Relaxed structures from a DFT study of an adatom of Bi on free-standing monolayer 1T-SnS2

They can include metastable forms and reference structures, such as a clean host or a free molecule. Learned potentials proposed many of the starting structures, and made any amorphous part.

A slab (BiS72Sn36, charge -1, net moment 2 μB), relaxed in r2SCAN+rVV10:
109
Lattice="21.931 0 0 -10.9655 18.9928 0 0 0 19" pbc="T T F"
S 1.802 1.104 7.094
S 5.514 1.072 7.117
S 9.138 1.058 7.145
S 12.79 1.058 7.143
S 16.398 1.083 7.1
S 20.17 1.123 7.08
S 0.003 4.238 7.134
S 3.665 4.234 7.131
S 7.315 4.219 7.148
S 14.615 4.22 7.143
S 18.27 4.237 7.121
S -1.832 7.398 7.127
S 1.835 7.397 7.132
S 5.479 7.388 7.141
S 9.141 7.382 7.15
S 12.789 7.384 7.146
S 16.452 7.391 7.132
S -3.65 10.544 7.129
S 3.65 10.539 7.134
S 7.303 10.536 7.134
S 10.966 10.514 7.12
S 14.626 10.54 7.129
S 0 10.551 7.127
S -5.472 13.709 7.135
S -1.819 13.714 7.129
S 1.815 13.713 7.128
S 5.469 13.704 7.138
S 9.083 13.711 7.098
S 12.853 13.724 7.101
S -7.289 16.822 7.099
S 7.284 16.787 7.082
S -3.643 16.881 7.127
S -0.003 16.874 7.132
S 3.638 16.877 7.123
S 10.965 4.22 7.152
S 10.969 16.879 7.157
Sn 3.686 0.016 8.541
Sn 18.232 0.024 8.514
Sn 0.007 0.051 8.543
Sn 10.965 12.626 8.544
Sn 9.096 15.793 8.545
Sn -1.832 3.179 8.593
Sn 1.833 3.181 8.597
Sn 5.482 3.173 8.608
Sn 9.139 3.163 8.618
Sn 12.795 3.163 8.616
Sn 16.453 3.175 8.603
Sn -3.653 6.333 8.595
Sn 0.001 6.337 8.599
Sn 3.654 6.335 8.604
Sn 7.308 6.331 8.616
Sn 10.967 6.329 8.62
Sn 14.624 6.332 8.609
Sn -5.478 9.494 8.598
Sn -1.826 9.495 8.593
Sn 1.827 9.496 8.597
Sn 5.478 9.493 8.606
Sn 9.13 9.492 8.612
Sn 12.802 9.492 8.609
Sn 7.298 12.647 8.602
Sn -7.301 12.65 8.597
Sn -3.65 12.658 8.598
Sn 0 12.66 8.593
Sn 3.649 12.656 8.601
Sn -9.101 15.804 8.561
Sn -5.469 15.824 8.597
Sn -1.824 15.823 8.597
Sn 1.826 15.822 8.596
Sn 5.467 15.822 8.596
Sn -3.648 18.985 8.605
Sn 0 18.988 8.608
Sn 3.648 18.982 8.604
S 0.004 2.129 10.063
S 3.662 2.149 10.061
S 7.308 2.107 10.073
S 10.966 2.113 10.081
S 14.623 2.108 10.069
S 18.273 2.176 10.061
S -1.832 5.283 10.065
S 1.837 5.281 10.071
S 5.481 5.276 10.076
S 9.142 5.272 10.085
S 12.79 5.272 10.081
S 16.449 5.28 10.068
S -3.652 8.442 10.064
S 3.651 8.442 10.072
S 7.308 8.44 10.078
S 10.967 8.442 10.076
S 14.625 8.443 10.072
S 0 8.451 10.065
S -5.482 11.597 10.068
S -1.82 11.601 10.063
S 1.818 11.599 10.066
S 5.482 11.594 10.074
S 9.109 11.58 10.065
S 12.824 11.582 10.063
S -7.293 14.761 10.067
S -3.647 14.774 10.067
S -0.001 14.767 10.065
S 3.646 14.771 10.067
S 7.297 14.758 10.066
S 10.971 14.768 10.081
S -9.133 17.933 10.082
S -5.445 17.921 10.061
S -1.828 17.932 10.071
S 1.823 17.933 10.069
S 5.424 17.906 10.062
S 9.163 17.922 10.104
Bi 10.874 16.944 11.92

A slab (BiS72Sn36, charge -1), relaxed in HSE06:
109
Lattice="21.9573 0 0 -10.9787 19.0156 0 0 0 19" pbc="T T F"
S -3.663 10.576 7.538
S 14.651 10.57 7.533
S -5.479 13.723 7.537
S -1.818 13.739 7.55
S 5.484 1.061 7.591
S 9.158 1.051 7.591
S 3.653 4.221 7.618
S 7.305 4.228 7.595
S 10.992 4.225 7.607
S -1.831 7.383 7.591
S 1.831 7.387 7.591
S 5.485 7.381 7.595
S 9.141 7.39 7.586
S 12.802 7.378 7.57
S 16.472 7.393 7.578
S 0.019 10.574 7.556
S 3.659 10.574 7.592
S 7.326 10.576 7.608
S 10.961 10.566 7.571
S 1.843 13.734 7.602
S 12.81 13.736 7.578
S -7.329 16.906 7.591
S -3.64 16.912 7.555
S 0.007 16.913 7.602
S 1.814 1.025 7.675
S 12.829 1.054 7.678
S 16.37 1.095 7.686
S 20.231 1.116 7.71
S -0.035 4.226 7.675
S 14.625 4.236 7.654
S 18.331 4.234 7.71
S 9.153 13.715 7.654
S 5.498 13.752 7.679
S 7.302 16.797 7.686
S 3.701 16.925 7.725
S 11.005 16.926 7.71
Sn 7.314 19.012 8.636
Sn 7.314 6.335 9.044
Sn 10.969 6.342 9.045
Sn 14.62 6.383 9.045
Sn -5.491 9.522 8.993
Sn -1.829 9.522 9.005
Sn 1.826 9.51 9.028
Sn 9.147 9.497 9.045
Sn 12.812 9.509 9.007
Sn 11.008 12.638 9.045
Sn -7.307 12.667 8.993
Sn -3.656 12.678 8.985
Sn -0.002 12.676 9.014
Sn -5.475 15.838 9.005
Sn -1.831 15.844 9.013
Sn -3.659 19.011 9.027
Sn 1.836 3.172 9.115
Sn 5.486 3.169 9.058
Sn 9.141 3.173 9.054
Sn 12.787 3.186 9.105
Sn 3.658 6.335 9.058
Sn -3.665 6.385 9.079
Sn 0.008 6.373 9.063
Sn 5.489 9.499 9.055
Sn 3.642 12.651 9.07
Sn 7.324 12.65 9.105
Sn -9.11 15.817 9.079
Sn 1.811 15.835 9.1
Sn -7.284 19.004 9.063
Sn -0.032 19.013 9.07
Sn -1.813 3.262 9.222
Sn 16.429 3.272 9.201
Sn 5.44 15.786 9.225
Sn 9.22 15.761 9.202
Sn -10.888 18.983 9.222
Sn 3.582 19.003 9.225
S -5.48 11.625 10.445
S 3.696 2.096 10.532
S 7.306 2.102 10.495
S 10.957 2.115 10.528
S 1.834 5.32 10.532
S 5.493 5.283 10.504
S 9.136 5.298 10.499
S 12.79 5.315 10.516
S 3.644 8.445 10.496
S 7.327 8.432 10.499
S 10.972 8.447 10.483
S -3.676 8.499 10.483
S 0.01 8.482 10.487
S 14.636 8.484 10.47
S -1.839 11.638 10.454
S 1.804 11.598 10.49
S 5.481 11.601 10.528
S 9.17 11.588 10.516
S 12.836 11.601 10.47
S -7.285 14.751 10.483
S -3.648 14.772 10.454
S -0.046 14.763 10.498
S -1.862 17.947 10.49
S -5.457 17.952 10.487
S -0.02 2.102 10.633
S 14.584 2.124 10.617
S -1.791 5.412 10.572
S 16.41 5.443 10.564
S 3.608 14.684 10.585
S 7.3 14.738 10.619
S 11.092 14.658 10.564
S -9.015 17.926 10.572
S 1.711 17.967 10.584
S 5.094 17.732 10.839
S 18.29 2.651 10.895
S 9.615 17.683 10.9
Bi 18.426 0.068 11.467

A slab (BiS72Sn36, charge -1), relaxed in HSE06:
109
Lattice="21.9573 0 0 -10.9787 19.0156 0 0 0 19" pbc="T T F"
S 2.012 1.198 7.099
S 19.947 1.198 7.099
S 0 4.29 7.198
S 10.979 16.554 7.175
S 5.55 1.077 7.274
S 9.162 1.055 7.33
S 12.796 1.055 7.33
S 16.409 1.077 7.274
S 7.335 4.234 7.313
S 10.979 4.22 7.331
S 14.623 4.234 7.313
S 3.688 4.269 7.27
S 18.27 4.269 7.27
S -1.835 7.438 7.272
S 1.835 7.438 7.272
S 5.499 7.407 7.308
S 9.151 7.387 7.33
S 12.807 7.387 7.331
S 16.459 7.407 7.308
S 7.307 10.532 7.322
S 10.979 10.526 7.325
S 14.651 10.532 7.323
S -3.66 10.575 7.312
S 0 10.589 7.305
S 3.66 10.574 7.311
S -5.471 13.732 7.323
S -1.824 13.743 7.326
S 1.824 13.743 7.325
S 5.471 13.732 7.322
S 9.097 13.655 7.299
S 12.861 13.655 7.3
S -7.325 16.882 7.328
S -3.654 16.895 7.327
S 0 16.904 7.336
S 3.655 16.895 7.327
S 7.326 16.882 7.327
Sn 0 0.032 8.363
Sn 3.685 0.073 8.654
Sn 18.273 0.073 8.654
Sn -1.812 3.195 8.663
Sn 1.813 3.195 8.663
Sn 5.486 3.19 8.743
Sn 16.472 3.19 8.743
Sn -3.654 6.351 8.735
Sn 0 6.351 8.699
Sn 3.655 6.351 8.735
Sn -1.828 9.516 8.746
Sn 1.828 9.516 8.745
Sn 9.172 15.752 8.721
Sn 12.785 15.752 8.722
Sn 7.321 -0.001 8.774
Sn 10.979 0 8.787
Sn 14.637 -0.001 8.774
Sn 9.147 3.167 8.78
Sn 12.811 3.167 8.78
Sn 7.315 6.338 8.775
Sn 10.979 6.33 8.786
Sn 14.643 6.338 8.775
Sn -5.482 9.501 8.769
Sn 5.482 9.501 8.768
Sn 9.142 9.492 8.786
Sn 12.816 9.492 8.787
Sn 7.303 12.645 8.777
Sn 10.979 12.633 8.762
Sn 14.654 12.645 8.778
Sn -3.659 12.682 8.771
Sn 0 12.685 8.772
Sn 3.66 12.682 8.77
Sn -5.499 15.845 8.782
Sn -1.833 15.848 8.782
Sn 1.834 15.848 8.781
Sn 5.5 15.845 8.78
S 0 2.229 10.105
S 1.831 5.293 10.15
S 3.648 2.147 10.158
S 7.31 2.125 10.214
S 10.979 2.115 10.234
S 14.648 2.125 10.213
S 18.31 2.147 10.158
S -1.831 5.293 10.15
S 5.489 5.284 10.208
S 9.147 5.275 10.23
S 12.811 5.275 10.23
S 16.469 5.284 10.208
S 7.31 8.437 10.23
S 10.979 8.432 10.234
S 14.647 8.437 10.231
S -3.651 8.453 10.205
S 0 8.454 10.184
S 3.652 8.454 10.204
S -5.476 11.598 10.228
S -1.828 11.62 10.216
S 1.829 11.62 10.216
S 5.477 11.598 10.227
S 9.139 11.574 10.232
S 12.818 11.574 10.233
S -7.303 14.745 10.213
S 7.303 14.745 10.212
S 10.979 14.705 10.233
S -3.659 14.794 10.232
S 0 14.794 10.231
S 3.659 14.794 10.231
S -9.066 17.807 10.246
S 9.065 17.807 10.246
S -5.5 17.979 10.193
S -1.831 17.964 10.234
S 1.832 17.964 10.234
S 5.501 17.978 10.193
Bi 10.978 17.868 11.901

A slab (BiS72Sn36, charge -1, net moment 2 μB), relaxed in HSE06:
109
Lattice="21.9573 0 0 -10.9787 19.0156 0 0 0 19" pbc="T T F"
S 5.513 1.068 6.937
S 9.15 1.058 6.942
S 20.295 1.151 6.935
S -1.827 7.408 6.946
S 12.808 7.393 6.942
S 16.476 7.406 6.935
S 10.981 10.538 6.937
S -3.655 10.565 6.933
S 0.005 10.562 6.946
S 14.64 10.562 6.929
S -5.487 13.733 6.931
S -1.828 13.73 6.933
S 1.82 13.726 6.947
S 12.827 13.737 6.933
S 7.32 16.711 6.936
S -7.313 16.886 6.934
S -3.657 16.902 6.929
S -0.005 16.891 6.936
S 1.853 1.075 6.96
S 12.807 1.054 6.964
S 16.382 1.106 6.951
S 0.014 4.243 6.986
S 3.666 4.233 6.966
S 7.324 4.226 6.954
S 10.984 4.223 6.953
S 14.64 4.229 6.963
S 18.3 4.243 6.951
S 1.84 7.403 6.965
S 5.489 7.396 6.965
S 9.151 7.391 6.954
S 3.658 10.551 6.965
S 7.315 10.555 6.966
S 5.48 13.714 6.986
S 9.144 13.704 6.96
S 3.646 16.892 6.953
S 10.975 16.906 7.006
Sn 0.03 0.048 8.407
Sn 3.689 0.015 8.378
Sn 7.329 -0.001 8.387
Sn 18.246 0.03 8.41
Sn 1.835 3.184 8.431
Sn 5.497 3.176 8.407
Sn 9.158 3.168 8.402
Sn 12.819 3.164 8.415
Sn 16.476 3.18 8.429
Sn 20.121 3.171 8.432
Sn -3.656 6.336 8.394
Sn 0.004 6.344 8.416
Sn 3.662 6.341 8.42
Sn 7.323 6.337 8.409
Sn 10.985 6.332 8.402
Sn 14.642 6.341 8.394
Sn -5.485 9.505 8.38
Sn -1.828 9.506 8.389
Sn 1.831 9.507 8.409
Sn 5.488 9.505 8.42
Sn 9.147 9.499 8.408
Sn 12.815 9.5 8.387
Sn 10.981 12.645 8.377
Sn -7.316 12.672 8.378
Sn -3.657 12.676 8.38
Sn 0.003 12.677 8.39
Sn 3.657 12.672 8.417
Sn 7.309 12.665 8.432
Sn -9.138 15.84 8.392
Sn -5.483 15.847 8.379
Sn -1.825 15.845 8.38
Sn 1.834 15.845 8.395
Sn 9.123 15.796 8.407
Sn 5.484 15.851 8.433
Sn 0 19.012 8.395
Sn 3.655 19.004 8.43
S 7.327 2.11 9.847
S 10.985 8.447 9.847
S -3.66 8.462 9.84
S 14.637 8.465 9.838
S -5.49 11.62 9.83
S -1.831 11.622 9.837
S 12.821 11.605 9.834
S -7.308 14.784 9.838
S -3.659 14.791 9.831
S -0.009 14.786 9.84
S -5.47 17.956 9.835
S -1.842 17.954 9.839
S 0.035 2.13 9.9
S 3.687 2.127 9.86
S 10.969 2.119 9.855
S 14.622 2.123 9.876
S 18.288 2.296 9.926
S -1.821 5.309 9.861
S 1.854 5.293 9.88
S 5.501 5.283 9.862
S 9.154 5.28 9.853
S 12.799 5.289 9.855
S 16.454 5.319 9.852
S 3.662 8.45 9.87
S 7.324 8.441 9.863
S 0.002 8.467 9.856
S 1.818 11.611 9.857
S 5.491 11.594 9.881
S 9.15 11.59 9.86
S 11.001 14.745 9.856
S 3.64 14.769 9.863
S 7.321 14.751 9.901
S 5.327 17.877 9.927
S -9.101 17.962 9.857
S 1.79 17.954 9.853
S 9.285 17.881 10.012
Bi 10.618 17.115 12.071

A slab (BiS72Sn36, charge -2, net moment 1 μB), relaxed in r2SCAN+rVV10:
109
Lattice="21.931 0 0 -10.9655 18.9928 0 0 0 19" pbc="T T F"
S 14.636 10.551 7.543
S -5.461 13.708 7.545
S 5.481 1.059 7.587
S 9.156 1.053 7.59
S 3.657 4.217 7.61
S 7.31 4.229 7.594
S 10.983 4.219 7.608
S -1.818 7.374 7.598
S 1.829 7.375 7.588
S 5.493 7.373 7.589
S 9.135 7.377 7.585
S 12.802 7.369 7.578
S 16.454 7.379 7.592
S -3.65 10.564 7.552
S 0.015 10.555 7.557
S 3.662 10.562 7.579
S 7.321 10.56 7.591
S 10.962 10.557 7.565
S -1.823 13.717 7.556
S 1.845 13.715 7.592
S 5.482 13.727 7.649
S 9.156 13.708 7.633
S 12.797 13.718 7.573
S -7.308 16.893 7.585
S -3.637 16.89 7.557
S 0.009 16.897 7.598
S 1.833 1.037 7.659
S 12.802 1.051 7.666
S 16.352 1.109 7.668
S 20.212 1.12 7.675
S -0.015 4.228 7.667
S 14.624 4.231 7.658
S 18.297 4.217 7.708
S 7.307 16.774 7.655
S 3.686 16.899 7.702
S 10.979 16.898 7.689
Sn 18.28 0 8.61
Sn -5.476 9.509 9.027
Sn -1.82 9.509 9.033
Sn 1.831 9.499 9.041
Sn 12.803 9.498 9.029
Sn 10.999 12.628 9.049
Sn -7.292 12.654 9.016
Sn -3.646 12.663 9.015
Sn 0.001 12.659 9.032
Sn -5.464 15.821 9.026
Sn -1.827 15.824 9.035
Sn -3.648 18.99 9.046
Sn 1.848 3.173 9.123
Sn 5.491 3.169 9.073
Sn 9.138 3.171 9.074
Sn 12.779 3.181 9.122
Sn 3.665 6.331 9.071
Sn 7.315 6.33 9.06
Sn 10.964 6.335 9.066
Sn -3.651 6.372 9.106
Sn 0.019 6.367 9.08
Sn 14.61 6.371 9.073
Sn 5.491 9.49 9.06
Sn 9.143 9.489 9.054
Sn 3.641 12.633 9.068
Sn 7.32 12.639 9.098
Sn -9.095 15.805 9.086
Sn 1.807 15.813 9.105
Sn -7.265 18.986 9.071
Sn -0.03 18.99 9.082
Sn -1.795 3.256 9.225
Sn 16.42 3.26 9.215
Sn 9.211 15.75 9.193
Sn 5.434 15.76 9.207
Sn -10.867 18.97 9.214
Sn 3.574 18.98 9.218
S 7.309 2.103 10.533
S 5.501 5.284 10.537
S 9.128 5.293 10.536
S 3.653 8.443 10.526
S 7.322 8.425 10.528
S 10.969 8.445 10.519
S -3.657 8.489 10.532
S 0.019 8.468 10.524
S 14.621 8.47 10.515
S -5.464 11.616 10.491
S -1.834 11.623 10.498
S 1.819 11.589 10.518
S 5.474 11.594 10.544
S 9.17 11.587 10.536
S 12.816 11.593 10.502
S -7.271 14.743 10.518
S -0.036 14.747 10.533
S -3.643 14.753 10.497
S -5.452 17.933 10.52
S -1.847 17.93 10.526
S 3.694 2.093 10.56
S 10.948 2.104 10.563
S 14.594 2.12 10.648
S 1.839 5.311 10.562
S 12.789 5.309 10.557
S -1.768 5.398 10.606
S 16.394 5.412 10.603
S 3.606 14.661 10.597
S 7.309 14.742 10.628
S 11.061 14.65 10.579
S -8.996 17.918 10.592
S 1.708 17.94 10.607
S 0.008 2.11 10.653
S 18.278 2.626 10.908
S 5.069 17.692 10.877
S 9.598 17.669 10.9
Bi 18.334 0.014 11.457

A slab (BiS72Sn36, charge +2, net moment 1 μB), relaxed in HSE06:
109
Lattice="21.9573 0 0 -10.9787 19.0156 0 0 0 19" pbc="T T F"
S 16.305 1.151 7.242
S 20.296 1.151 7.242
S 7.321 16.71 7.243
S 1.901 1.082 7.36
S 5.508 1.054 7.424
S 9.132 1.055 7.423
S 12.74 1.083 7.358
S 3.699 4.247 7.39
S 7.321 4.229 7.414
S 10.942 4.248 7.391
S 0.06 4.272 7.357
S 14.581 4.272 7.358
S -1.839 7.392 7.442
S 1.839 7.41 7.42
S 5.494 7.393 7.412
S 9.148 7.393 7.414
S 12.802 7.411 7.424
S 16.479 7.393 7.444
S 3.651 10.549 7.421
S 7.321 10.52 7.391
S 10.99 10.55 7.425
S 1.828 13.743 7.443
S 5.479 13.659 7.358
S 9.163 13.659 7.361
S 12.813 13.743 7.448
S -7.325 16.894 7.448
S 0.008 16.895 7.444
S 18.299 4.169 7.452
S -3.659 10.566 7.468
S -0.004 10.567 7.453
S 14.644 10.567 7.457
S -5.487 13.732 7.471
S -1.831 13.732 7.468
S -3.659 16.897 7.457
S 3.709 16.93 7.453
S 10.932 16.929 7.457
Sn 18.3 -0.001 8.292
Sn 0.106 0.071 8.771
Sn 14.535 0.071 8.769
Sn -1.714 3.224 8.768
Sn 1.899 3.208 8.819
Sn 12.741 3.208 8.818
Sn 16.355 3.224 8.769
Sn 7.32 12.598 8.82
Sn 5.5 15.719 8.769
Sn 9.14 15.72 8.772
Sn 3.701 0.002 8.873
Sn 7.32 -0.001 8.893
Sn 10.94 0.002 8.87
Sn 5.51 3.175 8.87
Sn 9.131 3.176 8.87
Sn 7.32 6.338 8.873
Sn -3.658 6.36 8.902
Sn 0.023 6.372 8.867
Sn 3.676 6.351 8.868
Sn 10.965 6.351 8.87
Sn 14.618 6.372 8.87
Sn -5.487 9.516 8.911
Sn -1.83 9.516 8.909
Sn 1.83 9.508 8.889
Sn 5.487 9.487 8.869
Sn 9.154 9.487 8.871
Sn 12.81 9.508 8.894
Sn 3.643 12.641 8.868
Sn 10.998 12.641 8.873
Sn -7.31 12.674 8.914
Sn -3.658 12.677 8.928
Sn -0.007 12.674 8.909
Sn -9.128 15.835 8.908
Sn -5.481 15.841 8.914
Sn -1.835 15.841 8.911
Sn 1.812 15.835 8.902
S 0.005 2.116 10.251
S 3.655 2.122 10.309
S 7.321 2.116 10.335
S 10.986 2.121 10.307
S 14.636 2.115 10.251
S 18.299 2.111 10.306
S -1.815 5.243 10.299
S 16.456 5.242 10.3
S 1.836 5.273 10.306
S 5.49 5.282 10.323
S 9.151 5.281 10.324
S 12.805 5.272 10.307
S 0.003 8.444 10.347
S 3.663 8.449 10.332
S 10.977 8.449 10.336
S 7.32 8.451 10.323
S 1.838 11.622 10.347
S 5.501 11.621 10.307
S 9.139 11.62 10.31
S 3.701 14.797 10.3
S 7.319 14.784 10.252
S 10.938 14.797 10.304
S -9.175 17.991 10.304
S -1.823 17.964 10.35
S 1.858 17.99 10.3
S 5.491 17.959 10.307
S 9.147 17.96 10.308
S -3.658 8.439 10.365
S 14.638 8.443 10.35
S -5.491 11.617 10.374
S -1.824 11.617 10.372
S 12.803 11.621 10.352
S -7.327 14.795 10.37
S -3.657 14.794 10.374
S 0.012 14.795 10.365
S -5.493 17.964 10.352
Bi 18.297 0.001 11.758

A slab (BiS72Sn36, charge +2, net moment 1 μB), relaxed in HSE06:
109
Lattice="21.9573 0 0 -10.9787 19.0156 0 0 0 19" pbc="T T F"
S 3.763 4.276 7.011
S 9.157 13.619 7.012
S 1.801 1.082 7.142
S 5.489 1.058 7.129
S 9.149 1.058 7.143
S 12.807 1.059 7.144
S 7.357 4.226 7.115
S 10.985 4.225 7.143
S 14.622 4.235 7.134
S -1.828 7.369 7.143
S 1.826 7.379 7.11
S 5.516 7.402 7.095
S 9.167 7.384 7.124
S 12.812 7.39 7.143
S 16.465 7.395 7.144
S 7.326 10.538 7.096
S 10.998 10.531 7.116
S -3.664 10.562 7.135
S -0.006 10.559 7.113
S 3.666 10.561 7.1
S 14.636 10.564 7.144
S -5.5 13.742 7.147
S -1.839 13.739 7.13
S 1.831 13.741 7.113
S 5.502 13.745 7.111
S 12.807 13.734 7.129
S -7.341 16.916 7.147
S -3.673 16.907 7.147
S 0 16.908 7.135
S 3.683 16.914 7.143
S 10.942 16.915 7.142
S 16.474 1.063 7.166
S -0.017 4.152 7.208
S 18.295 4.217 7.166
S 7.374 16.954 7.209
S 20.11 1.067 7.251
Sn 2.012 3.276 8.4
Sn 9.148 15.635 8.402
Sn 3.697 6.386 8.538
Sn 7.297 12.622 8.539
Sn 3.689 0 8.586
Sn 14.604 0 8.601
Sn 5.554 3.179 8.552
Sn 9.167 3.168 8.597
Sn 12.79 3.172 8.599
Sn 16.403 3.207 8.587
Sn 7.341 6.342 8.57
Sn 10.985 6.335 8.6
Sn -3.676 6.368 8.6
Sn 0.008 6.362 8.595
Sn 14.627 6.353 8.599
Sn -5.488 9.516 8.593
Sn -1.828 9.517 8.577
Sn 1.831 9.519 8.551
Sn 5.495 9.505 8.554
Sn 9.157 9.487 8.571
Sn 12.818 9.493 8.597
Sn 11.003 12.616 8.552
Sn -7.308 12.667 8.594
Sn -3.655 12.677 8.59
Sn -0.003 12.679 8.567
Sn 3.65 12.671 8.551
Sn -9.134 15.821 8.586
Sn -5.479 15.841 8.603
Sn -1.828 15.842 8.59
Sn 1.822 15.84 8.577
Sn 5.473 15.827 8.595
Sn -10.957 19.003 8.551
Sn -3.645 19.011 8.594
Sn -0.007 19.011 8.593
Sn 18.223 0.043 8.66
Sn 20.053 3.213 8.66
S 7.312 2.112 10.041
S 3.626 2.153 9.977
S 1.865 5.248 9.978
S 5.484 5.281 9.996
S 9.146 5.282 10.043
S -3.649 8.461 10.045
S 0.016 8.455 10.028
S 3.661 8.455 10.008
S 7.316 8.453 10.019
S 10.978 8.454 10.043
S -5.485 11.626 10.048
S -1.82 11.619 10.031
S 1.835 11.618 10.01
S 5.487 11.617 10.008
S 9.147 11.625 9.997
S 12.805 11.627 10.041
S -3.659 14.79 10.048
S 0.006 14.782 10.031
S 3.664 14.774 10.029
S 7.366 14.777 9.979
S 10.928 14.799 9.978
S 1.827 17.945 10.045
S -9.186 17.981 10.028
S -1.832 17.953 10.048
S 10.977 2.104 10.053
S 14.629 2.111 10.051
S 18.242 2.145 10.116
S -1.824 5.302 10.07
S 12.813 5.28 10.053
S 16.465 5.291 10.051
S 14.645 8.458 10.053
S -7.334 14.798 10.05
S 5.476 17.944 10.071
S -5.504 17.969 10.05
S -0.076 2.077 10.184
S 9.142 18.043 10.184
Bi 20.673 0.742 11.989

A slab (BiS72Sn36, charge +1), relaxed in HSE06:
109
Lattice="21.9573 0 0 -10.9787 19.0156 0 0 0 19" pbc="T T F"
S 12.809 1.047 7.148
S 1.82 1.106 7.062
S 5.49 1.071 7.087
S 9.151 1.056 7.119
S 7.342 4.235 7.101
S 10.993 4.221 7.123
S 14.649 4.22 7.146
S 3.717 4.278 7.062
S 5.494 7.411 7.127
S 9.156 7.391 7.113
S 12.82 7.386 7.123
S 16.477 7.4 7.148
S 10.982 10.54 7.102
S -3.654 10.566 7.148
S 7.308 10.553 7.127
S 14.64 10.563 7.119
S -5.493 13.735 7.113
S -1.829 13.733 7.146
S 9.132 13.658 7.062
S 12.796 13.726 7.088
S -7.332 16.91 7.068
S -3.662 16.905 7.112
S 0.001 16.898 7.147
S 10.931 16.887 7.062
S 16.458 1.029 7.173
S 20.076 1.087 7.186
S -0.004 4.203 7.223
S 18.317 4.249 7.173
S -1.82 7.394 7.18
S 1.821 7.399 7.166
S -0.002 10.568 7.167
S 3.653 10.568 7.161
S 1.826 13.734 7.167
S 5.482 13.739 7.167
S 3.666 16.895 7.18
S 7.337 16.918 7.223
Sn -10.969 19.01 8.413
Sn 3.665 0.003 8.512
Sn 5.529 3.18 8.539
Sn 1.956 3.25 8.477
Sn 10.99 12.637 8.54
Sn 9.142 15.697 8.477
Sn -5.494 15.85 8.546
Sn 12.809 15.841 8.513
Sn 7.319 0 8.554
Sn 9.161 3.169 8.566
Sn 12.803 3.166 8.592
Sn 16.445 3.183 8.612
Sn 7.334 6.343 8.566
Sn 10.986 6.334 8.572
Sn 14.639 6.345 8.592
Sn -3.668 6.368 8.627
Sn 0.004 6.363 8.646
Sn 3.682 6.377 8.586
Sn -5.492 9.519 8.589
Sn -1.831 9.52 8.617
Sn 1.828 9.52 8.618
Sn 5.49 9.507 8.597
Sn 9.153 9.494 8.567
Sn 12.815 9.498 8.567
Sn 7.298 12.639 8.586
Sn -7.319 12.678 8.555
Sn -3.663 12.683 8.587
Sn -0.007 12.681 8.615
Sn 3.648 12.673 8.618
Sn -1.837 15.847 8.587
Sn 1.819 15.841 8.617
Sn 5.47 15.831 8.646
Sn -0.011 19.012 8.588
Sn 3.63 19.009 8.627
Sn 18.227 0.038 8.666
Sn 20.06 3.212 8.666
S -9.205 17.992 9.944
S 3.647 2.122 9.972
S 7.308 2.111 10.008
S 10.963 2.113 10.035
S 1.868 5.262 10.035
S 5.498 5.274 10.009
S 9.15 5.28 10.018
S 12.805 5.284 10.034
S 7.33 8.445 10.029
S 10.981 8.452 10.019
S 14.631 8.465 10.035
S -5.506 11.641 10.029
S 9.161 11.618 10.009
S 12.804 11.632 10.008
S -7.347 14.813 9.991
S -3.684 14.805 10.025
S 7.356 14.768 10.035
S 10.965 14.797 9.972
S -5.523 17.973 9.99
S -1.856 17.964 10.029
S -0.07 2.074 10.087
S 14.611 2.111 10.061
S 18.232 2.151 10.125
S -1.83 5.328 10.1
S 16.456 5.307 10.061
S -3.67 8.477 10.064
S 0.01 8.465 10.082
S 3.67 8.452 10.059
S -1.842 11.633 10.06
S 1.826 11.623 10.072
S 5.494 11.611 10.06
S -0.017 14.794 10.059
S 3.653 14.775 10.082
S 5.45 17.936 10.1
S 1.803 17.956 10.064
S 9.148 18.04 10.087
Bi 20.916 0.602 11.938
